Relaxed structures: CaPdAs2

In CaPdAs2, one As atom in 16 (4-fold site) was replaced by P, Ga or Ge. All runs used one cell of 32 atoms, in which the atoms and the lattice relaxed.

CaPdAs2 (P21/m), relaxed in HSE06:
{"group": "P2_1/m", "cell": {"a": 4.219, "b": 4.625, "c": 8.733, "beta": 103.93}, "sites": [["As", "2e", 0.256, 0.75, 0.5136], ["As", "2e", 0.4694, 0.25, 0.9392], ["Ca", "2e", 0.1045, 0.25, 0.2096], ["Pd", "2e", 0.3245, 0.25, 0.648]]}

CaPdAs2 (P21/m), relaxed in HISS:
{"group": "P2_1/m", "cell": {"a": 4.201, "b": 4.603, "c": 8.755, "beta": 103.83}, "sites": [["As", "2e", 0.2552, 0.75, 0.5129], ["As", "2e", 0.4697, 0.25, 0.9403], ["Ca", "2e", 0.1037, 0.25, 0.2086], ["Pd", "2e", 0.3256, 0.25, 0.6491]]}

P substituting for As (4-fold site) in CaPdAs2 (P21/m), 1 in 16, relaxed in r2SCAN:
32
Lattice="0 0 9.3571 8.5561 -0.0045 -4.6785 2.1345 8.2773 -4.6785" pbc="T T T"
Pd 8.563 5.295 -5.848
As 8.545 7.749 -5.848
As 6.422 0.516 -3.5
As 4.282 4.277 -3.525
As 8.553 4.274 -3.52
Ca 2.136 6.529 -3.509
Ca 6.414 6.531 -3.521
Pd 6.416 2.99 -3.42
Ca 4.299 1.764 -1.17
Ca 8.538 1.754 -1.17
As 2.176 4.015 -1.17
P 6.415 3.961 -1.17
Pd 4.4 5.248 -1.17
Pd 8.422 5.261 -1.17
As 4.258 7.733 -1.17
As 8.551 7.752 -1.17
Pd 6.416 2.99 1.081
As 2.138 0.517 1.182
As 6.422 0.516 1.161
Pd 2.139 2.982 1.177
As 4.282 4.277 1.186
As 8.553 4.274 1.181
Ca 2.136 6.529 1.17
Ca 6.414 6.531 1.182
Ca 4.266 1.748 3.509
Ca 8.561 1.748 3.509
As 2.091 4.036 3.509
As 6.41 3.977 3.509
Pd 4.267 5.314 3.509
As 4.288 7.775 3.509
As 2.138 0.517 5.836
Pd 2.139 2.982 5.841

P substituting for As (4-fold site) in CaPdAs2 (P21/m), 1 in 16, relaxed in PBEsol:
32
Lattice="0 0 9.2571 8.4314 -0.0042 -4.6286 2.1037 8.2749 -4.6286" pbc="T T T"
Pd 8.438 5.326 -5.786
As 8.416 7.753 -5.786
As 6.329 0.517 -3.467
As 4.22 4.27 -3.487
As 8.43 4.268 -3.482
Ca 2.104 6.522 -3.47
Ca 6.321 6.524 -3.483
Pd 6.325 2.962 -3.387
Ca 4.235 1.774 -1.157
Ca 8.414 1.76 -1.157
As 2.141 4.022 -1.157
P 6.321 3.964 -1.157
Pd 4.335 5.276 -1.157
Pd 8.299 5.289 -1.157
As 4.193 7.73 -1.157
As 8.431 7.747 -1.157
Pd 6.325 2.962 1.073
As 2.106 0.514 1.168
As 6.329 0.517 1.153
Pd 2.109 2.95 1.163
As 4.22 4.27 1.173
As 8.43 4.268 1.168
Ca 2.104 6.522 1.156
Ca 6.321 6.524 1.168
Ca 4.206 1.75 3.471
Ca 8.436 1.75 3.471
As 2.061 4.039 3.471
As 6.317 3.986 3.471
Pd 4.201 5.34 3.471
As 4.23 7.772 3.471
As 2.106 0.514 5.775
Pd 2.109 2.95 5.779

P substituting for As (4-fold site) in CaPdAs2 (P21/m), 1 in 16, relaxed in HSE06:
32
Lattice="0 0 9.2581 8.4674 -0.005 -4.629 2.1119 8.3896 -4.629" pbc="T T T"
Pd 8.478 5.412 -5.786
As 8.455 7.869 -5.786
As 6.355 0.512 -3.465
As 4.239 4.315 -3.487
As 8.465 4.313 -3.482
Ca 2.112 6.622 -3.472
Ca 6.346 6.624 -3.488
Pd 6.351 2.993 -3.387
Ca 4.251 1.789 -1.157
Ca 8.453 1.773 -1.157
P 6.348 4.022 -1.157
As 2.153 4.091 -1.157
Pd 4.366 5.353 -1.157
Pd 8.321 5.366 -1.157
As 4.211 7.847 -1.157
As 8.469 7.865 -1.157
Pd 6.351 2.993 1.072
As 2.115 0.512 1.169
As 6.355 0.512 1.151
Pd 2.117 2.981 1.165
As 4.239 4.315 1.172
As 8.465 4.313 1.167
Ca 2.112 6.622 1.157
Ca 6.346 6.624 1.174
Ca 4.225 1.763 3.472
Ca 8.47 1.767 3.472
As 2.066 4.109 3.472
As 6.343 4.06 3.472
Pd 4.216 5.429 3.472
As 4.243 7.891 3.472
As 2.115 0.512 5.774
Pd 2.117 2.981 5.778

Ga substituting for As (4-fold site) in CaPdAs2 (P21/m), 1 in 16, relaxed in r2SCAN:
32
Lattice="0 0 9.3171 8.4832 0.0025 -4.6586 2.1234 8.4019 -4.6586" pbc="T T T"
Pd 8.501 5.359 -5.823
As 8.484 7.823 -5.823
Ca 6.361 6.654 -3.586
As 4.26 4.33 -3.463
Ca 2.125 6.627 -3.499
As 6.365 0.533 -3.435
Pd 6.363 2.978 -3.415
As 8.462 4.337 -3.442
Ca 4.224 1.725 -1.165
Ca 8.504 1.712 -1.165
As 2.166 4.037 -1.165
Ga 6.383 4.118 -1.165
Pd 4.259 5.445 -1.165
Pd 8.477 5.505 -1.165
As 4.267 7.884 -1.165
As 8.471 7.948 -1.165
As 6.365 0.533 1.106
Pd 6.363 2.978 1.085
As 4.26 4.33 1.134
As 8.462 4.337 1.113
As 2.117 0.524 1.162
Pd 2.117 2.991 1.169
Ca 2.125 6.627 1.17
Ca 6.361 6.654 1.256
Ca 4.235 1.802 3.494
Ca 8.493 1.787 3.494
As 6.356 4.048 3.494
As 2.071 4.065 3.494
Pd 4.225 5.392 3.494
As 4.252 7.871 3.494
As 2.117 0.524 5.826
Pd 2.117 2.991 5.818

Ga substituting for As (4-fold site) in CaPdAs2 (P21/m), 1 in 16, relaxed in PBEsol:
32
Lattice="0 0 9.2176 8.3563 0.0018 -4.6088 2.091 8.4052 -4.6088" pbc="T T T"
Pd 8.379 5.402 -5.761
As 8.353 7.838 -5.761
Ca 2.092 6.632 -3.458
Ca 6.266 6.649 -3.531
As 6.269 0.533 -3.414
Pd 6.268 2.954 -3.403
As 4.193 4.328 -3.427
As 8.339 4.333 -3.413
Ca 4.164 1.729 -1.152
Ca 8.371 1.722 -1.152
As 2.126 4.048 -1.152
Ga 6.281 4.109 -1.152
Pd 4.184 5.476 -1.152
Pd 8.356 5.517 -1.152
As 4.202 7.891 -1.152
As 8.347 7.936 -1.152
As 2.086 0.525 1.148
As 6.269 0.533 1.11
Pd 6.268 2.954 1.099
As 4.193 4.328 1.123
As 8.339 4.333 1.109
Pd 2.086 2.963 1.154
Ca 2.092 6.632 1.154
Ca 6.266 6.649 1.227
Ca 4.175 1.801 3.457
Ca 8.364 1.786 3.457
As 2.048 4.066 3.457
As 6.264 4.067 3.457
Pd 4.156 5.422 3.457
As 4.189 7.869 3.457
As 2.086 0.525 5.766
Pd 2.086 2.963 5.76

Ga substituting for As (4-fold site) in CaPdAs2 (P21/m), 1 in 16, relaxed in HSE06:
32
Lattice="0 0 9.2098 8.3965 0.006 -4.6049 2.1051 8.5365 -4.6049" pbc="T T T"
Pd 8.441 5.499 -5.756
As 8.406 7.971 -5.756
Ca 6.299 6.769 -3.561
Ca 2.105 6.749 -3.455
As 6.29 0.539 -3.4
Pd 6.298 2.988 -3.387
As 4.208 4.375 -3.431
As 8.38 4.387 -3.405
Ca 4.175 1.739 -1.151
Ca 8.426 1.719 -1.151
As 2.161 4.122 -1.151
Ga 6.332 4.189 -1.151
Pd 4.227 5.566 -1.151
Pd 8.395 5.649 -1.151
As 4.239 8.006 -1.151
As 8.388 8.091 -1.151
As 6.29 0.539 1.098
Pd 6.298 2.988 1.085
As 4.208 4.375 1.129
As 8.38 4.387 1.102
As 2.102 0.518 1.153
Pd 2.091 2.99 1.157
Ca 2.105 6.749 1.152
Ca 6.299 6.769 1.259
Ca 4.193 1.829 3.454
Ca 8.407 1.817 3.454
As 2.032 4.15 3.454
As 6.294 4.167 3.454
Pd 4.159 5.524 3.454
As 4.207 8.01 3.454
As 2.102 0.518 5.754
Pd 2.091 2.99 5.751

Ge substituting for As (4-fold site) in CaPdAs2 (P21/m), 1 in 16, relaxed in r2SCAN:
32
Lattice="0 0 9.3355 8.5146 -0.0001 -4.6678 2.1286 8.3658 -4.6678" pbc="T T T"
Pd 8.507 5.335 -5.835
As 8.513 7.799 -5.835
As 6.393 0.52 -3.463
As 4.272 4.319 -3.48
As 8.497 4.317 -3.472
Ca 2.132 6.594 -3.507
Ca 6.384 6.615 -3.54
Pd 6.383 2.97 -3.439
Ca 4.249 1.734 -1.167
Ca 8.518 1.739 -1.167
As 2.162 4.047 -1.167
Ge 6.389 4.089 -1.167
Pd 4.282 5.412 -1.167
Pd 8.493 5.427 -1.167
As 4.254 7.864 -1.167
As 8.512 7.884 -1.167
As 6.393 0.52 1.13
Pd 6.383 2.97 1.105
As 4.272 4.319 1.146
As 8.497 4.317 1.138
As 2.124 0.529 1.16
Pd 2.129 2.997 1.166
Ca 2.132 6.594 1.173
Ca 6.384 6.615 1.206
Ca 4.247 1.777 3.501
Ca 8.529 1.772 3.501
As 6.382 4.003 3.501
As 2.098 4.058 3.501
Pd 4.267 5.359 3.501
As 4.262 7.833 3.501
As 2.124 0.529 5.841
Pd 2.129 2.997 5.835

Ge substituting for As (4-fold site) in CaPdAs2 (P21/m), 1 in 16, relaxed in PBEsol:
32
Lattice="0 0 9.2317 8.386 -0.0013 -4.6158 2.0952 8.3733 -4.6158" pbc="T T T"
Pd 8.379 5.381 -5.77
As 8.381 7.817 -5.77
Ca 2.096 6.6 -3.464
Ca 6.286 6.616 -3.491
As 6.297 0.519 -3.437
Pd 6.29 2.944 -3.418
As 4.207 4.316 -3.443
As 8.374 4.314 -3.437
Ca 4.187 1.739 -1.154
Ca 8.389 1.743 -1.154
As 2.118 4.055 -1.154
Ge 6.289 4.088 -1.154
Pd 4.204 5.443 -1.154
Pd 8.368 5.451 -1.154
As 4.192 7.87 -1.154
As 8.384 7.883 -1.154
As 2.089 0.527 1.148
As 6.297 0.519 1.129
Pd 6.29 2.944 1.11
As 4.207 4.316 1.135
As 8.374 4.314 1.129
Pd 2.1 2.965 1.153
Ca 2.096 6.6 1.156
Ca 6.286 6.616 1.183
Ca 4.187 1.777 3.462
Ca 8.397 1.774 3.462
As 6.283 4.026 3.462
As 2.07 4.063 3.462
Pd 4.192 5.399 3.462
As 4.197 7.842 3.462
As 2.089 0.527 5.775
Pd 2.1 2.965 5.771

Ge substituting for As (4-fold site) in CaPdAs2 (P21/m), 1 in 16, relaxed in HSE06:
32
Lattice="0 0 9.2014 8.4118 0.002 -4.6007 2.1049 8.5332 -4.6007" pbc="T T T"
Pd 8.412 5.5 -5.751
As 8.417 7.972 -5.751
Ca 2.107 6.738 -3.453
Ca 6.306 6.764 -3.492
As 6.312 0.514 -3.42
Pd 6.31 2.965 -3.396
As 4.228 4.369 -3.429
As 8.393 4.369 -3.42
Ca 4.196 1.753 -1.15
Ca 8.419 1.759 -1.15
As 2.144 4.163 -1.15
Ge 6.315 4.205 -1.15
Pd 4.232 5.579 -1.15
Pd 8.389 5.595 -1.15
As 4.213 8.036 -1.15
As 8.417 8.056 -1.15
As 2.096 0.529 1.145
As 6.312 0.514 1.12
Pd 2.107 3.003 1.149
Pd 6.31 2.965 1.095
As 4.228 4.369 1.129
As 8.393 4.369 1.119
Ca 2.107 6.738 1.153
Ca 6.306 6.764 1.191
Ca 4.2 1.801 3.451
Ca 8.426 1.805 3.451
As 6.3 4.136 3.451
As 2.064 4.171 3.451
Pd 4.201 5.524 3.451
As 4.207 8.006 3.451
As 2.096 0.529 5.756
Pd 2.107 3.003 5.752

Ge substituting for As (4-fold site) in CaPdAs2 (P21/m), 1 in 16, relaxed in HISS:
32
Lattice="0 0 9.1558 8.3701 0.0032 -4.5779 2.0956 8.5651 -4.5779" pbc="T T T"
Pd 8.37 5.523 -5.722
As 8.381 8.006 -5.722
Ca 6.273 6.801 -3.478
As 6.278 0.505 -3.398
Pd 6.279 2.958 -3.372
As 4.211 4.381 -3.408
As 8.346 4.382 -3.397
Ca 2.098 6.771 -3.437
Ca 4.175 1.747 -1.144
Ca 8.379 1.756 -1.144
As 2.146 4.186 -1.144
Ge 6.286 4.228 -1.144
Pd 4.22 5.619 -1.144
Pd 8.343 5.635 -1.144
As 4.193 8.078 -1.144
As 8.381 8.101 -1.144
As 2.086 0.525 1.139
As 6.278 0.505 1.109
Pd 2.096 3.008 1.144
Pd 6.279 2.958 1.083
As 4.211 4.381 1.119
As 8.346 4.382 1.108
Ca 2.098 6.771 1.148
Ca 6.273 6.801 1.189
Ca 4.18 1.801 3.433
Ca 8.387 1.809 3.433
As 2.047 4.194 3.433
As 6.268 4.154 3.433
Pd 4.18 5.552 3.433
As 4.182 8.044 3.433
As 2.086 0.525 5.728
Pd 2.096 3.008 5.723
